Relaxed structures: amorphous Co55B33Zr12

A learned potential made each cell by melting and quenching, and DFT then relaxed it at 0 K.

A cell of the glass, with its volume free (33 B, 55 Co and 12 Zr atoms), relaxed in r2SCAN:
100
Lattice="10.0898 0 0 0 10.0898 0 0 0 10.0898" pbc="T T T"
Co 9.557 2.701 0.005
Co 6.754 6.561 0.03
B 3.801 4.232 0.088
B 2.923 7.361 0.35
B 7.618 3.137 0.418
Co 8.435 4.941 0.414
Co 2.281 5.47 0.516
Co 6.384 9.823 0.628
Co 0.094 9.24 0.696
Co 9.359 7.048 0.78
Co 4.825 8.023 0.789
B 0.488 1.234 0.877
B 0.48 4.164 0.874
B 2.285 1.429 1.102
B 1.324 7.421 1.065
Co 2.469 9.345 1.148
Co 3.931 2.768 1.323
B 6.691 4.241 1.397
Co 4.932 5.389 1.379
Co 6.313 2.007 1.526
Co 8.549 0.806 1.559
Co 7.39 8.122 1.835
Co 0.57 5.621 2.145
Co 1.151 2.843 2.154
B 5.735 7.11 2.328
B 9.097 9.12 2.43
Co 0.664 0.501 2.69
Co 7.504 5.756 2.733
Zr 3.181 7.176 2.729
B 7.376 9.926 2.734
Zr 8.673 3.252 2.778
Co 0.769 8.21 2.818
B 4.885 2.093 2.929
Zr 4.895 9.713 2.897
Co 2.93 1.238 2.996
Co 5.845 3.809 3.18
B 2.266 9.428 3.303
Zr 3.15 4.12 3.412
B 9.609 5.402 3.71
Co 6.789 1.456 3.841
Co 8.947 7.337 3.84
Co 5.34 6.107 3.949
B 0.469 1.973 4.063
Co 6.799 8.592 4.21
Co 1.289 6.28 4.333
Co 0.68 3.949 4.494
B 6.848 4.862 4.533
B 1.621 8.341 4.695
Zr 9.058 10.035 4.738
B 2.266 1.951 4.751
Co 4.284 2.141 4.767
B 3.546 6.148 4.825
B 7.151 6.612 4.775
Co 2.916 9.866 5.121
Co 8.837 2.467 5.247
Co 8.711 5.215 5.411
Co 5.478 0.356 5.518
Co 6.367 3.279 5.583
B 2.343 5.18 5.583
B 7.309 1.501 5.993
Co 0.12 7.411 5.958
Zr 5.099 7.835 6.003
Co 0.943 1.282 6.072
Co 4.337 4.941 6.137
Co 2.462 3.337 6.237
B 9.929 3.642 6.226
Co 2.538 7.174 6.223
Co 7.947 7.626 6.31
B 4.576 2.947 6.541
Co 6.567 5.61 6.546
B 1.578 9.06 6.468
Co 0.81 5.234 6.845
Co 7.141 9.692 6.866
Co 3.528 1.244 6.959
Co 9.726 9.242 7.123
B 5.649 3.993 7.53
B 5.07 10.062 7.459
Co 8.853 1.228 7.599
Co 6.005 1.855 7.555
Co 3.332 9.027 7.581
Co 0.472 2.898 7.887
Zr 8.024 3.802 7.936
B 2.362 2.388 8.028
B 6.691 7.027 7.959
B 2.024 4.318 8.237
Co 8.696 6.323 8.222
Co 3.856 3.564 8.299
B 6.374 0.208 8.645
Zr 1.229 7.381 8.598
Zr 1.402 0.359 8.692
Zr 4.345 6.157 8.669
Co 5.562 8.527 8.665
Co 0.323 4.955 9.19
Zr 8.218 8.727 9.162
B 3.478 8.593 9.43
Co 7.493 1.477 9.537
Zr 4.317 0.967 9.699
Co 5.791 3.704 9.725
B 9.326 0.752 9.755
Co 1.998 3.031 9.911

A cell of the glass, with its volume free (33 B, 55 Co and 12 Zr atoms), relaxed in r2SCAN:
100
Lattice="10.0505 0 0 0 10.0505 0 0 0 10.0505" pbc="T T T"
Co 6.403 5.853 0.131
B 1.535 6.052 0.202
B 4.449 2.691 0.313
B 8.379 6.335 0.541
B 2.525 2.371 0.583
Co 8.39 4.261 0.779
Co 6.763 2.012 0.907
B 4.303 5.145 0.918
B 6.824 7.583 0.945
B 0.946 1.483 0.984
Co 9.04 1.814 1.224
Zr 2.968 8.567 1.263
Co 5.916 4.094 1.534
Co 0.026 6.197 1.574
Co 8.532 8.157 1.59
Co 6.128 9.446 1.595
Co 0.42 9.759 1.661
Co 3.535 3.436 1.939
Co 2.572 5.911 1.933
Co 5.062 6.967 1.906
Co 4.78 1.311 2.004
Zr 0.901 3.824 2.148
B 8.463 10.028 2.107
Co 2.452 1.163 2.313
Co 7.547 5.867 2.458
B 4.425 5.178 2.652
Co 8.11 3.437 2.947
Co 4.34 9.339 3.093
B 9.053 7.148 3.201
Co 7.334 1.068 3.269
Co 0.999 7.319 3.308
Zr 0.011 1.373 3.772
B 2.589 2.591 3.797
Zr 5.464 2.939 3.817
Zr 6.751 8.156 3.753
Co 9.264 9.026 3.853
Co 1.732 9.395 3.94
Co 3.177 4.547 4.011
Co 9.637 5.452 3.984
B 5.583 0.466 4.175
Co 5.685 5.633 4.196
Zr 3.462 7.205 4.225
Co 3.508 0.861 4.5
B 1.512 5.663 4.481
B 9.355 3.587 4.583
B 7.899 2.601 4.872
Co 1.221 3.649 4.953
Co 7.743 4.744 5.142
B 4.389 4.519 5.49
B 5.428 7.377 5.621
Co 4.912 9.286 5.639
B 0.278 9.518 5.621
B 6.853 6.459 5.715
Co 8.673 7.241 5.719
B 2.705 9.4 5.719
Zr 7.433 0.286 5.825
B 4.968 1.345 5.792
Co 3.479 2.794 5.818
Co 1.599 1.247 5.888
Co 1.128 7.543 5.91
Co 5.968 3.299 6.132
Co 2.659 5.338 6.205
Co 9.539 2.655 6.419
Co 0.039 5.258 6.463
Co 5.236 5.72 6.746
B 7.689 2.581 6.782
B 0.004 0.664 6.967
Co 6.54 7.966 7.188
Co 3.633 0.535 7.311
Co 1.673 3.486 7.348
B 4.147 3.958 7.252
Zr 3.642 7.689 7.332
Co 9.137 8.938 7.377
Co 1.526 9.348 7.516
B 9.585 6.918 7.619
B 8.54 1.222 7.681
Zr 7.591 5.076 7.756
B 1.601 1.378 7.923
B 9.89 3.891 7.976
B 5.295 9.535 7.992
B 3.321 5.28 8.13
Co 1.566 6.329 8.144
Zr 5.811 2.066 8.182
B 5.608 6.513 8.54
Co 3.293 2.461 8.673
Co 8.444 2.765 8.937
Co 7.956 7.37 9.021
B 3.688 9.337 9.01
Co 9.988 0.701 9.052
Co 4.918 4.385 9.075
Co 9.833 5.386 9.26
Co 0.79 2.856 9.526
Zr 7.565 9.839 9.499
Co 5.383 8.189 9.589
Co 2.204 0.497 9.727
B 6.799 3.752 9.748
Zr 0.351 8.136 9.675
Co 3.634 6.546 9.757
Co 4.802 0.596 9.867
Co 2.57 4.406 9.892

A cell of the glass, with its volume free (33 B, 55 Co and 12 Zr atoms), relaxed in r2SCAN:
100
Lattice="10.059 0 0 0 10.059 0 0 0 10.059" pbc="T T T"
B 3.882 0.001 0.122
Co 0.456 3.134 0.161
B 7.798 0.466 0.332
Co 2.631 1.816 0.301
Co 6.274 5.008 0.259
Co 5.956 9.635 0.553
B 9.352 4.551 0.7
Co 6.495 7.328 0.816
Co 2.539 6.064 0.868
B 4.695 6.154 0.877
B 1.923 7.996 0.87
Co 0.013 8.687 1.217
Zr 4.568 3.473 1.253
B 8.494 7.305 1.327
Co 0.259 6.117 1.467
Co 9.243 1.138 1.556
B 1.06 1.795 1.642
Co 6.797 1.612 1.788
B 6.943 3.725 1.824
Co 2.059 10.014 1.801
Co 4.392 0.889 1.87
Co 1.928 3.717 2.039
Co 7.988 5.381 1.985
Co 7.913 9.218 1.955
B 2.815 1.939 2.237
Zr 4.053 8.243 2.234
Co 5.563 5.467 2.557
Zr 9.422 3.337 2.895
Co 1.615 7.743 2.858
Co 3.198 5.55 2.984
Co 9.351 7.42 3.246
Co 5.964 9.696 3.221
B 5.471 1.713 3.344
Co 0.061 9.959 3.333
Co 1.707 1.606 3.746
Co 6.652 3.288 3.7
Zr 6.906 7.234 3.668
Co 3.801 3.008 3.763
Co 0.872 5.553 3.787
B 2.164 9.547 3.86
B 1.836 3.833 4.08
B 4.532 6.628 4.14
Zr 7.804 0.908 4.348
Co 4.008 0.457 4.524
Co 8.42 5.179 4.53
B 4.956 8.441 4.495
Co 5.517 4.975 4.853
Co 3.061 8.007 4.91
B 5.189 2.18 5.039
Co 0.658 8.489 4.959
Co 10.02 1.805 5.153
B 8.268 3.267 5.199
B 9.7 6.565 5.155
Co 3.037 5.353 5.268
B 6.483 9.027 5.26
B 1.467 6.661 5.436
Co 8.329 8.086 5.638
Co 2.324 2.755 5.713
B 4.308 3.648 5.795
Co 5.081 6.984 6.025
Co 6.43 3.211 6.165
B 4.5 9.071 6.158
Co 5.922 0.642 6.303
Zr 0.413 4.376 6.334
Zr 2.155 0.161 6.488
B 7.666 9.738 6.588
Co 9.646 9.833 6.749
B 5.014 5.143 6.9
Zr 7.568 5.695 6.875
Co 8.306 1.936 7.023
Co 0.191 7.257 6.961
B 0.317 1.791 7.059
Co 4.211 2.033 7.11
Co 6.337 8.409 7.196
Co 3.184 4.289 7.381
Zr 2.902 7.157 7.564
B 6.286 2.063 7.812
B 0.823 8.763 8.013
Co 4.49 9.608 8.145
Co 1.837 2.561 8.173
B 9.817 2.874 8.271
B 9.694 6.019 8.272
Co 5.515 3.827 8.382
Co 7.069 0.352 8.493
Co 5.788 6.423 8.544
B 3.185 1.011 8.647
B 9.476 4.429 8.854
Co 1.361 5.087 8.878
Zr 8.41 8.235 8.855
B 3.721 2.999 8.965
B 5.906 8.378 9.083
Zr 0.162 0.701 9.306
Co 3.879 5.262 9.296
Co 0.771 7.338 9.392
Co 2.247 9.273 9.375
Co 5.117 1.569 9.494
Zr 7.734 2.891 9.672
Co 8.374 5.91 9.759
Co 4.175 7.804 9.853
B 2.43 3.86 9.966

A cell of the glass, with its volume free (33 B, 55 Co and 12 Zr atoms), relaxed in r2SCAN:
100
Lattice="10.0806 0 0 0 10.0806 0 0 0 10.0806" pbc="T T T"
B 6.651 5.298 0.002
Co 5.273 8.876 0.175
Zr 9.323 1.795 0.442
B 6.777 10.014 0.934
Co 6.693 3.097 1.035
Co 0.061 4.682 1.104
Co 4.928 4.834 1.086
Zr 1.476 7.198 1.124
B 8.313 9.267 1.066
Co 3.085 9.443 1.127
Zr 3.951 2.364 1.223
Co 9.015 7.264 1.239
Co 2.454 4.759 1.43
Co 4.143 7.105 1.364
Co 0.247 9.493 1.371
Co 1.631 1.365 1.808
Co 7.317 5.444 1.892
Co 5.371 0.436 2.165
Co 7.801 0.552 2.595
Co 8.446 3.177 2.637
Co 6.769 8.29 2.616
B 8.885 8.825 2.686
B 3.374 0.485 2.832
Co 0.824 3.288 2.84
B 5.892 4.242 2.756
B 1.248 5.469 2.974
Co 4.364 8.613 2.971
Co 9.366 5.416 3.138
B 8.398 7.132 3.149
Co 5.296 6.138 3.199
Co 2.008 9.232 3.293
Co 6.154 2.437 3.388
Co 2.759 6.716 3.439
Co 0.348 7.642 3.386
B 4.425 1.549 3.662
Zr 10.014 0.874 3.846
Zr 3.463 4.251 3.953
Co 2.47 1.83 4.071
B 7.874 1.967 4.2
Co 7.196 6.491 4.614
B 3.164 8.214 4.648
Co 8.513 8.661 4.669
B 1.158 3.155 4.769
B 9.244 6.661 4.753
Zr 6.272 0.115 4.871
Co 6.143 4.316 4.878
Co 0.95 5.636 5.024
Co 5.118 7.815 4.971
Co 3.656 0.003 5.063
Zr 8.992 3.983 5.218
B 5.023 5.91 5.308
Co 4.602 2.291 5.512
B 6.76 2.47 5.546
Co 2.987 6.573 5.947
B 6.913 7.982 5.885
Zr 1.104 8.453 5.86
B 2.823 1.554 5.982
B 9.362 9.917 6.028
Co 0.86 1.506 6.169
Co 8.444 1.488 6.156
B 3.663 8.589 6.38
Co 8.848 7.227 6.62
Co 4.384 4.634 6.661
B 5.762 3.316 6.796
Zr 1.863 4.001 6.962
Co 7.683 9.354 6.97
B 1.255 6.38 7.198
Co 4.87 7.087 7.206
Co 2.511 0.094 7.328
Zr 6.834 5.721 7.279
Co 6.352 1.439 7.38
Co 7.652 3.428 7.372
Co 9.627 5.263 7.628
Co 5.034 9.549 7.751
Co 9.938 0.048 8.049
Co 9.71 2.645 7.998
Zr 3.87 2.108 8.124
B 1.311 1.626 8.183
B 8.143 1.146 8.254
B 3.988 5.463 8.37
B 6.242 8.093 8.496
Co 0.244 7.464 8.605
Zr 2.954 7.901 8.634
Co 5.585 3.869 8.934
Co 1.656 5.457 9.112
B 7.23 2.472 9.154
B 0.124 4.123 9.219
Co 7.893 7.018 9.266
Co 7.523 9.536 9.278
B 3.964 0.089 9.463
Co 5.376 6.556 9.483
B 0.885 9.069 9.504
B 3.375 4.16 9.616
Co 8.219 4.315 9.559
B 9.672 5.874 9.644
Co 1.947 0.549 9.672
Co 1.701 3.02 9.657
B 9.259 8.792 9.741
Co 5.742 1.18 9.753
B 3.45 5.876 10.039
